Relaxed structures from a DFT study of the reaction Si-H + H2S → Si-SH + H2 of one molecule with one Si-H bond in hydrogenated amorphous silicon carbonitride (SiCN:H) with 39% H (modelled as Si36N22C28H54)

They can include metastable forms, forms that only their symmetry keeps from distorting, and reference structures, such as a clean host or a free molecule. Many lattices were held, and may come from another functional. Learned potentials proposed many of the starting structures, and made any amorphous part.

A cell of the film with the gas or its products, at a minimum along the reaction's path (28 C, 56 H, 22 N, 1 S and 36 Si atoms), relaxed in r2SCAN+rVV10:
143
Lattice="11.5693 0.2679 -0.4327 0.2692 11.4984 0.0281 -0.4302 0.0328 11.6362" pbc="T T T"
C 7.845 11.073 0.073
Si 8.787 0.991 0.273
H 8.259 3.404 0.255
C 5.335 6.883 0.292
N 4.933 2.996 0.351
H 0.366 3.469 0.524
H 0.41 5.378 0.473
C 0.156 2.424 0.739
H 11.387 8.465 0.681
H 3.533 9.751 0.669
Si 3.383 3.683 0.907
C 7.988 2.596 0.955
Si 3.635 6.793 1.047
H 4.755 10.828 1.034
H 10.99 2.716 1.108
H 6.104 6.81 1.069
C 0.701 8.848 1.09
C 5.023 0.262 1.198
Si 1.735 1.514 1.151
Si 0.32 10.678 1.157
C 10.139 0.297 1.516
Si 6.25 3.083 1.516
Si 6.949 11.027 1.774
N 1.756 11.424 1.805
H 10.679 1.193 1.853
H 8.549 2.836 1.878
H 6.407 4.517 1.891
C 3.327 5.198 1.928
C 2.875 2.408 2.233
H 4.029 8.918 2.273
H 11.532 6.859 2.374
H 4.244 5.048 2.527
C 3.433 8.016 2.46
Si 4.282 1.247 2.567
Si 1.62 8.433 2.674
N 6.244 9.776 2.809
N 7.758 0.358 2.927
N 5.689 2.213 2.937
H 6.843 8.995 3.082
Si 9.654 11.256 3.188
C 0.875 6.876 3.341
H 9.604 9.768 3.256
Si 2.081 5.463 3.394
Si 2.085 11.314 3.485
H 5.595 6.734 3.631
N 1.427 9.76 3.785
Si 2.054 2.638 3.87
N 1.105 4.088 3.869
C 3.888 11.568 3.9
Si 6.842 1.421 3.957
Si 4.263 7.301 4.008
N 1.007 1.243 4.101
H 7.287 3.596 4.235
Si 5.309 10.36 4.208
H 0.595 7.004 4.396
N 7.692 2.743 4.621
H 10.73 5.693 4.644
N 3.301 5.895 4.617
H 1.132 9.479 4.708
N 10.509 11.701 4.756
Si 11.343 1.557 4.865
N 10.465 3.059 4.878
H 5.414 4.393 4.936
C 5.879 0.359 5.128
C 4.715 8.781 5.138
Si -0.054 4.188 5.205
H 9.52 8.613 5.229
Si 4.131 1.043 5.431
C 3.196 2.752 5.406
Si 4.031 4.512 5.464
H 8.553 5.565 5.486
H 3.839 9.08 5.733
Si 8.924 3.108 5.754
H 5.482 8.442 5.854
H 8.317 9.737 5.881
H 6.481 0.199 6.03
C 9.307 9.297 6.057
H 1.504 10.113 6.198
Si 10.629 10.607 6.199
C 8.623 4.858 6.32
H 0.768 8.492 6.289
N 0.906 4.18 6.648
C 0.767 9.498 6.734
N 0.707 1.419 6.765
Si 1.874 2.751 6.838
H 1.453 5.032 6.786
N 3.789 0.268 6.923
H 7.668 4.894 6.859
H 9.404 5.218 7
H 9.258 8.704 6.976
H 4.502 10.848 6.989
N 8.497 2.08 7.145
N 4.043 4.918 7.144
H 7.525 2.4 7.27
H 4.167 5.892 7.405
H 7.187 10.955 7.919
C 10.604 11.481 7.886
H 5.476 2.888 7.963
Si 0.303 0.817 8.321
H 2.862 8.624 8.281
Si 8.782 0.905 8.391
Si 4.282 3.709 8.354
Si 1.643 9.483 8.381
Si 3.268 0.758 8.471
C 2.785 2.594 8.453
H 11.321 5.019 8.636
H 0.866 6.07 8.655
N 7.728 11.31 8.704
C 2.025 11.244 8.865
H 10.936 6.704 9.066
H 9.248 8.589 9.155
H 5.552 1.084 9.294
C 0.171 5.7 9.416
Si 10.881 10.334 9.411
N 0.158 2.147 9.497
H 4.607 4.393 9.623
H 6.98 4.93 9.565
C 4.642 0.681 9.745
N 0.596 8.868 9.651
H 6.634 9.251 9.828
S 8.051 5.665 9.91
C 9.382 9.342 9.947
Si 1.754 2.673 10.024
H 5.135 11.12 9.974
C 8.966 1.65 10.147
H 8.499 2.644 10.064
Si 7.751 10.207 10.085
Si 10.767 1.814 10.412
H 3.554 9.44 10.616
Si 1.882 11.245 10.695
H 9.646 8.778 10.848
Si 1.03 5.515 11.043
H 7.401 6.193 10.961
N 1.975 4.052 11.086
C 0.019 11.27 11.06
C 2.285 1.358 11.228
H 5.038 6.084 11.226
Si 1.343 8.501 11.212
H 6.588 11.656 11.234
C 2.732 9.708 11.291
Si 4.122 1.378 11.406
N 1.977 6.911 11.42
H 5.056 7.852 11.381

A cell of the film with the gas or its products, at a minimum along the reaction's path (28 C, 56 H, 22 N, 1 S and 36 Si atoms), relaxed in r2SCAN+rVV10:
143
Lattice="11.5693 0.2679 -0.4327 0.2692 11.4984 0.0281 -0.4302 0.0328 11.6362" pbc="T T T"
C 7.841 11.078 0.078
Si 8.786 0.992 0.287
H 8.267 3.411 0.284
C 5.335 6.9 0.283
N 4.934 2.996 0.359
H 0.365 3.472 0.54
H 0.442 5.37 0.55
H 11.384 8.468 0.687
H 3.53 9.748 0.67
C 0.155 2.426 0.751
Si 3.386 3.685 0.915
C 7.99 2.596 0.971
Si 3.64 6.798 1.046
H 6.117 6.772 1.038
H 4.749 10.827 1.043
H 10.988 2.716 1.12
C 0.699 8.849 1.094
C 5.019 0.26 1.206
Si 1.736 1.516 1.16
Si 0.319 10.679 1.163
C 10.139 0.297 1.524
Si 6.25 3.084 1.526
Si 6.946 11.024 1.779
N 1.755 11.426 1.812
H 10.678 1.194 1.861
H 8.544 2.827 1.9
H 6.402 4.516 1.906
C 3.332 5.203 1.93
C 2.876 2.411 2.241
H 4.03 8.92 2.277
H 11.533 6.861 2.385
H 4.25 5.056 2.527
C 3.434 8.018 2.463
Si 4.281 1.247 2.575
Si 1.621 8.434 2.677
N 6.239 9.775 2.815
N 7.756 0.352 2.932
N 5.69 2.21 2.946
H 6.828 8.983 3.077
Si 9.654 11.257 3.196
C 0.879 6.878 3.347
H 9.611 9.769 3.268
Si 2.086 5.466 3.398
Si 2.085 11.316 3.492
H 5.598 6.738 3.631
N 1.426 9.761 3.79
Si 2.057 2.64 3.878
N 1.111 4.092 3.878
C 3.887 11.568 3.908
Si 6.842 1.414 3.963
Si 4.265 7.302 4.01
N 1.008 1.245 4.109
H 7.287 3.584 4.241
Si 5.308 10.359 4.215
H 0.603 7.008 4.403
N 7.697 2.733 4.625
H 10.739 5.703 4.649
N 3.307 5.895 4.62
H 1.142 9.476 4.714
N 10.504 11.711 4.764
Si 11.343 1.564 4.871
N 10.47 3.069 4.883
H 5.418 4.393 4.948
C 5.878 0.355 5.136
C 4.713 8.78 5.144
Si -0.048 4.197 5.213
H 9.517 8.619 5.24
Si 4.132 1.043 5.439
C 3.197 2.754 5.415
H 8.514 5.55 5.4
Si 4.033 4.513 5.472
H 3.836 9.076 5.737
Si 8.927 3.12 5.753
H 5.479 8.441 5.86
H 8.312 9.744 5.887
H 6.481 0.195 6.037
C 9.302 9.306 6.065
H 1.498 10.126 6.203
Si 10.625 10.616 6.205
C 8.612 4.885 6.266
H 0.762 8.503 6.291
N 0.908 4.191 6.661
C 0.762 9.508 6.738
N 0.706 1.429 6.773
Si 1.875 2.758 6.847
H 7.671 4.937 6.827
H 1.462 5.04 6.793
N 3.788 0.27 6.932
H 9.406 5.291 6.904
H 9.252 8.715 6.986
H 4.496 10.848 6.997
N 8.515 2.128 7.176
N 4.039 4.924 7.151
H 7.56 2.484 7.332
H 4.169 5.898 7.407
H 7.169 10.989 7.926
C 10.599 11.491 7.891
H 5.487 2.918 8.019
Si 0.3 0.825 8.328
H 2.858 8.631 8.284
Si 8.782 0.92 8.398
Si 4.275 3.727 8.374
Si 1.638 9.49 8.386
Si 3.267 0.762 8.479
C 2.785 2.599 8.462
H 11.24 4.994 8.733
H 0.725 6.07 8.696
N 7.724 11.329 8.707
C 2.021 11.25 8.871
H 8.651 4.93 9.246
H 10.837 6.677 9.188
H 9.239 8.6 9.157
H 5.548 1.088 9.302
Si 10.876 10.339 9.415
N 0.155 2.153 9.507
C 0.082 5.687 9.494
H 4.562 4.428 9.643
N 0.589 8.871 9.653
C 4.639 0.682 9.753
H 6.625 9.269 9.821
H 6.817 4.955 9.884
C 9.374 9.353 9.95
Si 1.753 2.676 10.033
H 5.133 11.121 9.98
H 8.485 2.642 10.084
S 7.914 5.715 10.051
Si 7.744 10.22 10.085
C 8.966 1.655 10.16
Si 10.767 1.818 10.423
H 3.548 9.441 10.616
Si 1.879 11.248 10.701
H 9.629 8.788 10.852
N 1.973 4.055 11.095
Si 1.02 5.513 11.083
C 0.017 11.273 11.067
C 2.283 1.36 11.236
H 5.018 6.144 11.166
Si 1.338 8.502 11.214
H 6.587 11.668 11.243
C 2.728 9.709 11.293
Si 4.12 1.378 11.414
N 1.974 6.913 11.421
H 5.064 7.898 11.426

A cell of the film with the gas or its products, at a minimum along the reaction's path (28 C, 56 H, 22 N, 1 S and 36 Si atoms), relaxed in r2SCAN+rVV10:
143
Lattice="11.5693 0.2679 -0.4327 0.2692 11.4984 0.0281 -0.4302 0.0328 11.6362" pbc="T T T"
H 5.548 7.934 -0.126
C 7.884 11.094 0.093
Si 8.828 1.009 0.312
H 8.283 3.426 0.305
C 5.387 6.947 0.319
N 4.976 3.023 0.415
H 0.396 3.496 0.606
H 0.486 5.418 0.626
H 11.432 8.488 0.684
H 3.581 9.772 0.687
C 0.197 2.446 0.798
C 8.024 2.615 1.006
Si 3.414 3.703 0.968
Si 3.684 6.823 1.057
H 6.15 6.802 1.091
C 0.746 8.871 1.099
H 4.793 10.847 1.064
C 5.065 0.277 1.236
Si 1.779 1.536 1.194
H 11.03 2.713 1.167
Si 0.364 10.699 1.18
C 10.183 0.311 1.547
Si 6.293 3.095 1.6
Si 6.992 11.026 1.797
N 1.798 11.444 1.838
H 10.725 1.206 1.885
H 8.595 2.857 1.922
C 3.374 5.231 1.949
H 6.44 4.526 1.981
C 2.925 2.422 2.279
H 4.066 8.941 2.294
H 11.562 6.885 2.405
H 4.29 5.095 2.55
C 3.47 8.039 2.478
Si 4.321 1.248 2.613
Si 1.657 8.453 2.686
N 6.274 9.778 2.825
N 7.806 0.347 2.953
N 5.734 2.204 2.998
H 6.851 8.974 3.079
Si 9.71 11.272 3.224
H 9.686 9.786 3.311
Si 2.12 5.487 3.404
C 0.913 6.899 3.358
Si 2.116 11.329 3.518
H 5.633 6.752 3.637
N 1.448 9.775 3.803
Si 2.091 2.657 3.904
N 1.146 4.109 3.878
C 3.918 11.568 3.938
Si 6.894 1.391 3.997
Si 4.298 7.311 4.019
N 1.046 1.26 4.138
Si 5.342 10.354 4.23
H 7.259 3.542 4.38
H 0.646 7.034 4.417
H 10.772 5.735 4.641
N 3.342 5.905 4.618
N 7.757 2.699 4.671
H 1.173 9.481 4.728
N 10.542 11.752 4.802
Si 11.389 1.605 4.904
N 10.514 3.106 4.894
H 5.447 4.392 4.873
C 5.913 0.33 5.15
Si -0.01 4.233 5.213
C 4.749 8.779 5.16
H 9.595 8.653 5.252
C 3.234 2.77 5.426
Si 4.081 4.507 5.445
H 8.534 5.571 5.362
Si 4.174 1.056 5.457
Si 8.984 3.154 5.787
H 3.873 9.077 5.755
H 5.518 8.443 5.874
H 8.388 9.723 5.992
C 9.397 9.31 6.105
H 6.778 11.65 6.081
C 8.619 4.926 6.244
H 1.565 10.195 6.206
Si 10.688 10.649 6.234
H 0.85 8.564 6.321
H 6.064 2.618 6.504
N 0.96 4.255 6.654
H 1.515 5.108 6.747
N 0.755 1.495 6.808
H 7.662 4.974 6.78
C 0.842 9.575 6.755
Si 1.927 2.825 6.87
H 9.389 5.351 6.898
N 3.835 0.339 6.972
H 9.408 8.693 7.01
H 4.445 10.877 7.044
N 4.116 5.008 7.085
H 5.765 2.555 7.186
H 4.25 6.012 7.198
N 8.696 2.288 7.31
H 8.017 2.928 7.745
C 10.654 11.529 7.914
H 7.021 11.281 8.046
H 2.943 8.717 8.303
Si 0.346 0.881 8.358
Si 8.845 0.97 8.429
Si 1.716 9.566 8.401
Si 3.336 0.875 8.513
C 2.845 2.727 8.507
Si 4.014 4.215 8.601
H 0.725 6.003 8.735
N 7.792 11.357 8.7
H 11.18 5.009 8.855
C 2.09 11.331 8.898
H 9.299 8.638 9.168
S 6.048 4.024 9.304
H 10.88 6.722 9.251
H 5.598 1.248 9.362
Si 10.933 10.377 9.428
N 0.196 2.193 9.549
H 3.435 5.225 9.505
C 0.085 5.689 9.565
N 0.659 8.924 9.655
C 4.708 0.77 9.779
H 6.666 9.311 9.815
C 9.423 9.397 9.954
H 5.221 11.205 9.951
Si 1.78 2.711 10.083
H 8.531 2.665 10.117
Si 7.788 10.259 10.075
C 9.019 1.682 10.202
Si 10.814 1.848 10.462
H 5.613 3.758 10.569
H 3.606 9.475 10.633
Si 1.932 11.282 10.725
H 9.668 8.847 10.869
Si 1.046 5.536 11.14
C 0.07 11.303 11.089
H 6.358 0.189 11.239
N 1.974 4.06 11.178
H 5.113 6.23 11.172
Si 1.393 8.53 11.22
C 2.332 1.389 11.272
C 2.783 9.738 11.308
N 2.015 6.936 11.436
Si 4.164 1.401 11.454

A cell of the film after the reaction, with the volatile product taken out (28 C, 54 H, 22 N, 1 S and 36 Si atoms), relaxed in r2SCAN+rVV10:
141
Lattice="11.5693 0.2679 -0.4327 0.2692 11.4984 0.0281 -0.4302 0.0328 11.6362" pbc="T T T"
C 7.876 11.102 0.106
Si 8.818 1.02 0.303
H 8.282 3.44 0.272
C 5.389 6.938 0.312
N 4.961 3.037 0.378
H 0.375 3.5 0.591
H 0.463 5.439 0.616
H 11.438 8.494 0.708
H 3.58 9.787 0.693
C 0.177 2.451 0.792
C 8.014 2.634 0.976
Si 3.406 3.716 0.955
Si 3.69 6.829 1.063
H 6.157 6.89 1.091
C 0.748 8.881 1.114
H 4.79 10.863 1.083
C 5.059 0.298 1.243
Si 1.765 1.55 1.197
H 11.01 2.723 1.16
Si 0.359 10.708 1.19
C 10.172 0.324 1.547
Si 6.278 3.125 1.555
Si 6.988 11.064 1.812
N 1.791 11.458 1.846
H 10.713 1.218 1.885
H 8.579 2.882 1.893
H 6.435 4.559 1.923
C 3.375 5.239 1.952
C 2.914 2.441 2.275
H 4.08 8.956 2.292
H 11.572 6.907 2.416
C 3.485 8.053 2.479
Si 4.318 1.281 2.612
H 4.29 5.092 2.551
Si 1.671 8.469 2.696
N 6.286 9.819 2.852
N 7.797 0.406 2.958
N 5.724 2.256 2.974
H 6.872 9.024 3.112
Si 9.691 11.297 3.227
H 9.634 9.81 3.305
Si 2.126 5.503 3.412
C 0.924 6.917 3.37
Si 2.126 11.348 3.524
H 5.651 6.78 3.653
N 1.474 9.79 3.815
C 3.658 0.108 3.919
Si 2.094 2.677 3.909
N 1.149 4.128 3.891
Si 6.882 1.467 3.993
Si 4.313 7.339 4.026
N 1.053 1.278 4.143
H 7.347 3.643 4.259
Si 5.353 10.401 4.251
H 0.659 7.049 4.429
H 10.761 5.736 4.635
N 3.355 5.93 4.62
N 7.736 2.787 4.654
H 1.208 9.494 4.742
N 10.552 11.746 4.794
Si 11.387 1.604 4.902
N 10.507 3.101 4.891
H 5.462 4.43 5.012
C 5.92 0.404 5.164
Si -0.021 4.235 5.217
H 9.577 8.663 5.237
C 4.758 8.815 5.17
C 3.23 2.8 5.445
Si 4.175 1.096 5.47
Si 4.061 4.548 5.49
H 8.625 5.606 5.526
Si 8.974 3.146 5.787
H 3.881 9.106 5.766
H 5.525 8.473 5.883
H 8.383 9.737 5.99
H 6.531 0.248 6.061
C 9.389 9.314 6.096
H 1.565 10.189 6.221
Si 10.687 10.646 6.229
H 0.85 8.557 6.321
C 8.708 4.9 6.359
N 0.931 4.25 6.668
N 0.746 1.489 6.81
H 1.484 5.103 6.778
C 0.838 9.566 6.761
Si 1.908 2.827 6.88
H 7.781 4.959 6.941
N 3.838 0.358 6.976
H 9.526 5.235 7.008
H 9.4 8.69 6.997
H 4.5 10.915 7.049
N 3.99 5.045 7.137
N 8.574 2.131 7.186
H 4.123 6.045 7.277
H 7.679 2.58 7.44
C 10.651 11.517 7.917
H 7.078 11.145 8.012
H 2.935 8.711 8.315
Si 0.337 0.872 8.359
Si 8.825 0.935 8.413
Si 1.707 9.559 8.41
Si 3.321 0.866 8.52
C 2.821 2.714 8.516
Si 4.035 4.151 8.6
H 0.752 6.041 8.738
N 7.777 11.329 8.723
H 11.212 5.029 8.829
C 2.077 11.325 8.901
S 6.128 3.785 8.96
H 10.883 6.736 9.226
H 9.293 8.633 9.181
H 5.596 1.136 9.359
Si 10.928 10.372 9.437
N 0.177 2.192 9.544
C 0.099 5.713 9.552
H 3.648 5.104 9.653
N 0.655 8.92 9.668
C 4.68 0.728 9.792
H 6.672 9.283 9.857
C 9.425 9.385 9.974
H 5.138 11.156 9.997
Si 1.758 2.714 10.086
H 8.527 2.663 10.086
Si 7.787 10.242 10.107
C 9.004 1.675 10.18
H 5.921 3.413 10.241
Si 10.796 1.844 10.457
H 3.599 9.485 10.639
Si 1.921 11.287 10.729
H 9.684 8.826 10.879
Si 1.035 5.552 11.14
C 0.06 11.304 11.095
N 1.949 4.069 11.176
H 5.135 6.151 11.242
Si 1.391 8.537 11.233
C 2.314 1.396 11.274
C 2.778 9.747 11.316
H 6.615 11.679 11.267
N 2.015 6.943 11.446
H 5.09 7.913 11.407
Si 4.149 1.406 11.451

A cell of the film after the reaction, with the volatile product taken out (28 C, 54 H, 22 N, 1 S and 36 Si atoms), relaxed in r2SCAN+rVV10:
141
Lattice="11.5693 0.2679 -0.4327 0.2692 11.4984 0.0281 -0.4302 0.0328 11.6362" pbc="T T T"
C 7.877 11.105 0.108
Si 8.819 1.023 0.305
H 8.286 3.444 0.277
C 5.391 6.941 0.315
N 4.962 3.038 0.377
H 0.374 3.501 0.589
H 0.47 5.441 0.627
H 11.438 8.496 0.707
H 3.58 9.789 0.692
C 0.176 2.452 0.79
C 8.015 2.637 0.978
Si 3.407 3.718 0.954
Si 3.69 6.832 1.063
H 6.157 6.886 1.096
C 0.749 8.883 1.113
H 4.791 10.865 1.082
C 5.059 0.3 1.242
Si 1.766 1.552 1.195
H 11.01 2.724 1.159
Si 0.36 10.709 1.189
C 10.173 0.325 1.547
Si 6.279 3.127 1.555
Si 6.988 11.066 1.813
N 1.793 11.46 1.844
H 10.715 1.219 1.886
H 8.578 2.882 1.898
H 6.435 4.56 1.924
C 3.375 5.241 1.952
C 2.914 2.443 2.274
H 4.078 8.958 2.293
H 11.569 6.91 2.418
C 3.483 8.056 2.479
Si 4.318 1.283 2.611
H 4.29 5.094 2.552
Si 1.67 8.471 2.697
N 6.286 9.821 2.853
N 7.798 0.408 2.959
N 5.723 2.257 2.974
H 6.874 9.028 3.115
Si 9.692 11.299 3.227
H 9.633 9.812 3.306
Si 2.125 5.505 3.411
C 0.923 6.919 3.37
Si 2.125 11.35 3.523
H 5.648 6.783 3.654
N 1.471 9.793 3.814
C 3.658 0.109 3.918
Si 2.093 2.679 3.908
N 1.148 4.13 3.889
Si 6.883 1.469 3.993
Si 4.311 7.342 4.026
N 1.053 1.28 4.142
H 7.337 3.647 4.266
Si 5.352 10.403 4.252
H 0.66 7.051 4.43
H 10.759 5.736 4.635
N 3.352 5.932 4.621
N 7.735 2.791 4.653
H 1.182 9.502 4.735
N 10.554 11.747 4.793
Si 11.388 1.606 4.902
N 10.508 3.102 4.891
H 5.461 4.433 5.004
C 5.919 0.408 5.165
Si -0.022 4.236 5.216
H 9.57 8.665 5.246
C 4.756 8.818 5.17
C 3.229 2.802 5.443
Si 4.173 1.099 5.469
Si 4.062 4.549 5.487
H 8.627 5.605 5.529
Si 8.974 3.147 5.785
H 3.879 9.111 5.767
H 5.523 8.474 5.884
H 8.377 9.758 5.971
H 6.525 0.257 6.067
C 9.378 9.326 6.097
H 1.563 10.181 6.217
Si 10.686 10.65 6.23
H 0.843 8.553 6.324
C 8.712 4.899 6.362
N 0.932 4.254 6.666
N 0.747 1.492 6.809
H 1.487 5.106 6.771
C 0.834 9.563 6.76
Si 1.908 2.83 6.879
H 7.787 4.958 6.946
N 3.839 0.36 6.976
H 9.532 5.234 7.008
H 9.372 8.71 7.003
N 3.995 5.044 7.134
H 4.519 10.926 7.054
N 8.569 2.12 7.176
H 4.128 6.044 7.275
H 7.656 2.542 7.406
C 10.652 11.519 7.917
H 7.166 11.046 7.972
H 2.935 8.712 8.311
Si 0.338 0.873 8.358
Si 8.825 0.937 8.414
Si 1.707 9.56 8.408
Si 3.321 0.867 8.519
C 2.821 2.715 8.515
Si 4.037 4.149 8.597
H 0.736 6.017 8.738
N 7.773 11.34 8.732
H 11.183 5.032 8.859
C 2.077 11.326 8.899
S 6.13 3.775 8.953
H 10.884 6.749 9.237
H 9.293 8.632 9.184
H 5.597 1.121 9.352
Si 10.929 10.372 9.437
N 0.177 2.194 9.542
H 3.652 5.104 9.649
C 0.087 5.712 9.565
N 0.656 8.921 9.668
C 4.679 0.727 9.791
H 6.68 9.284 9.857
C 9.429 9.383 9.978
H 5.129 11.153 9.999
Si 1.759 2.716 10.085
H 8.526 2.665 10.086
Si 7.793 10.244 10.114
C 9.002 1.677 10.18
H 5.926 3.397 10.232
Si 10.796 1.845 10.455
H 3.599 9.487 10.638
Si 1.921 11.289 10.728
H 9.69 8.819 10.88
Si 1.036 5.553 11.145
C 0.06 11.306 11.094
N 1.949 4.071 11.175
H 5.135 6.16 11.239
Si 1.392 8.538 11.232
C 2.315 1.398 11.272
C 2.778 9.749 11.315
H 6.617 11.681 11.266
Si 4.149 1.408 11.449
N 2.017 6.944 11.445
H 5.095 7.921 11.418

A cell of the film with the gas or its products, at a minimum along the reaction's path (28 C, 56 H, 22 N, 1 S and 36 Si atoms), relaxed in r2SCAN+rVV10:
143
Lattice="11.5693 0.2679 -0.4327 0.2692 11.4984 0.0281 -0.4302 0.0328 11.6362" pbc="T T T"
C 7.764 11.185 0.089
H 8.153 3.504 0.248
Si 8.708 1.1 0.291
C 5.265 6.996 0.298
N 4.852 3.104 0.369
H 0.293 5.499 0.417
H 0.295 3.582 0.546
H 11.314 8.575 0.7
H 3.457 9.861 0.683
C 0.077 2.538 0.759
Si 3.305 3.793 0.923
C 7.906 2.706 0.966
H 10.912 2.829 1.129
Si 3.566 6.901 1.058
H 6.036 6.938 1.074
C 0.626 8.959 1.107
H 4.675 10.937 1.055
C 4.943 0.372 1.216
Si 1.658 1.625 1.169
Si 0.242 10.789 1.174
C 10.061 0.407 1.533
Si 6.17 3.194 1.532
Si 6.87 11.138 1.79
N 1.678 11.535 1.823
H 10.6 1.304 1.87
H 8.475 2.963 1.879
H 6.328 4.628 1.908
C 3.254 5.309 1.941
C 2.797 2.519 2.25
H 3.959 9.026 2.287
H 11.46 6.97 2.391
H 4.17 5.156 2.539
C 3.362 8.125 2.472
Si 4.204 1.359 2.584
Si 1.549 8.543 2.688
N 6.167 9.887 2.826
N 7.68 0.47 2.942
N 5.612 2.325 2.956
H 6.764 9.103 3.095
Si 9.576 11.368 3.206
H 9.526 9.879 3.276
Si 2.01 5.573 3.409
C 0.805 6.986 3.355
Si 2.01 11.424 3.502
H 5.524 6.844 3.644
N 1.356 9.868 3.802
C 3.543 0.18 3.889
Si 1.979 2.748 3.887
N 1.031 4.199 3.881
Si 6.765 1.531 3.974
Si 4.191 7.409 4.021
N 0.931 1.352 4.12
Si 5.233 10.47 4.225
H 7.203 3.703 4.262
H 0.525 7.115 4.411
N 7.617 2.851 4.638
N 3.231 6.003 4.629
N 10.159 0.317 4.746
H 10.655 5.805 4.652
H 1.077 9.582 4.728
Si 11.44 4.568 4.783
Si 11.266 1.669 4.881
N 10.389 3.171 4.888
H 5.341 4.504 4.963
C 5.803 0.469 5.146
C 4.639 8.889 5.153
H 9.425 8.728 5.255
Si 4.056 1.154 5.448
C 3.119 2.862 5.423
Si 3.955 4.621 5.485
H 8.448 5.672 5.471
H 3.76 9.185 5.745
Si 8.851 3.223 5.768
H 5.404 8.551 5.87
H 8.232 9.862 5.911
H 6.407 0.312 6.047
C 9.22 9.416 6.082
H 1.42 10.232 6.216
Si 10.548 10.72 6.216
C 8.549 4.981 6.316
H 0.688 8.608 6.302
N 0.829 4.292 6.658
N 0.628 1.533 6.782
H 1.381 5.141 6.793
C 0.685 9.613 6.75
N 3.708 0.379 6.939
Si 1.798 2.863 6.854
H 7.611 5.019 6.884
H 9.349 5.36 6.961
H 9.17 8.825 7.003
H 4.409 10.953 7.002
N 8.439 2.225 7.184
N 3.954 5.031 7.163
H 7.5 2.609 7.367
H 4.114 6.001 7.419
H 7.073 11.106 7.945
C 10.524 11.595 7.902
H 5.405 3.023 8.023
Si 0.223 0.932 8.338
H 2.782 8.739 8.297
Si 8.705 1.022 8.408
Si 4.201 3.836 8.388
Si 1.562 9.598 8.398
Si 3.19 0.872 8.487
C 2.707 2.707 8.469
H 11.327 5.146 8.565
H 0.878 6.204 8.649
N 7.649 11.428 8.718
C 1.945 11.358 8.881
H 10.919 6.833 9.003
H 9.173 8.69 9.199
H 5.471 1.203 9.313
C 0.154 5.825 9.379
Si 10.8 10.448 9.428
N 0.077 2.262 9.516
H 4.477 4.534 9.657
H 9.071 5.326 9.698
N 0.516 8.982 9.669
C 4.563 0.792 9.762
S 7.798 5.732 9.845
H 6.553 9.369 9.836
Si 1.676 2.782 10.04
C 9.302 9.463 9.973
H 5.059 11.231 9.988
H 8.402 2.744 10.079
Si 7.669 10.325 10.097
C 8.889 1.76 10.167
Si 10.689 1.926 10.431
H 3.475 9.553 10.63
Si 1.803 11.357 10.711
H 9.561 8.919 10.887
Si 0.962 5.63 11.032
N 1.893 4.163 11.103
H 8 6.099 11.12
C -0.058 11.383 11.078
H 6.239 0.273 11.224
C 2.205 1.469 11.246
H 4.985 6.196 11.236
Si 1.265 8.613 11.229
C 2.655 9.82 11.306
Si 4.043 1.487 11.423
N 1.899 7.022 11.437
H 4.975 7.965 11.385
